Relaxed crystal structures

RbBaI3 (R-3), relaxed in r2SCAN+rVV10:
{"group": "R-3", "cell": {"a": 8.961, "c": 23.119}, "sites": [["Rb", "6c", 0, 0, 0.1374], ["Ba", "6c", 0, 0, 0.3458], ["I", "18f", 0.0243, 0.3884, 0.9157]]}

LiCaI3 (R3c), relaxed in r2SCAN+rVV10:
{"group": "R3c", "cell": {"a": 7.598, "c": 20.986}, "sites": [["Li", "6a", 0, 0, 0.305], ["Ca", "6a", 0, 0, -0.009], ["I", "18b", 0.0047, 0.3579, 0.0632]]}

LiRaI3 (Pm-3m), relaxed in r2SCAN+rVV10:
{"group": "Pm-3m", "cell": {"a": 5.641}, "sites": [["Ra", "1a", 0, 0, 0], ["Li", "1b", 0.5, 0.5, 0.5], ["I", "3c", 0, 0.5, 0.5]]}

LiBaBr3 (Pm-3m), relaxed in r2SCAN+rVV10:
{"group": "Pm-3m", "cell": {"a": 5.131}, "sites": [["Ba", "1a", 0, 0, 0], ["Li", "1b", 0.5, 0.5, 0.5], ["Br", "3c", 0, 0.5, 0.5]]}

LiBaBr3 (R-3c), relaxed in r2SCAN+rVV10:
{"group": "R-3c", "cell": {"a": 7.489, "c": 17.247}, "sites": [["Ba", "6a", 0, 0, 0.25], ["Li", "6b", 0, 0, 0], ["Br", "18e", 0.5716, 0, 0.25]]}

LiBaCl3 (R-3c), relaxed in r2SCAN+rVV10:
{"group": "R-3c", "cell": {"a": 6.996, "c": 16.379}, "sites": [["Ba", "6a", 0, 0, 0.25], ["Li", "6b", 0, 0, 0], ["Cl", "18e", 0.5593, 0, 0.25]]}

LiBaBr3 (I4/mcm), relaxed in r2SCAN+rVV10:
{"group": "I4/mcm", "cell": {"a": 7.236, "c": 10.583}, "sites": [["Li", "4c", 0, 0, 0], ["Ba", "4b", 0, 0.5, 0.25], ["Br", "4a", 0, 0, 0.25], ["Br", "8h", 0.1902, 0.6902, 0]]}

LiBaI3 (R-3c), relaxed in r2SCAN+rVV10:
{"group": "R-3c", "cell": {"a": 8.207, "c": 18.638}, "sites": [["Ba", "6a", 0, 0, 0.25], ["Li", "6b", 0, 0, 0], ["I", "18e", 0.5843, 0, 0.25]]}

LiBaI3 (Imma), relaxed in r2SCAN+rVV10:
{"group": "Imma", "cell": {"a": 7.933, "b": 11.448, "c": 8.101}, "sites": [["Ba", "4e", 0, 0.25, 0.5241], ["Li", "4a", 0, 0, 0], ["I", "4e", 0, 0.25, 0.1033], ["I", "8g", 0.25, -0.0546, 0.25]]}

LiBaCl3 (R-3c), relaxed in PBE0:
{"group": "R-3c", "cell": {"a": 7.098, "c": 16.503}, "sites": [["Ba", "6a", 0, 0, 0.25], ["Li", "6b", 0, 0, 0], ["Cl", "18e", 0.5681, 0, 0.25]]}
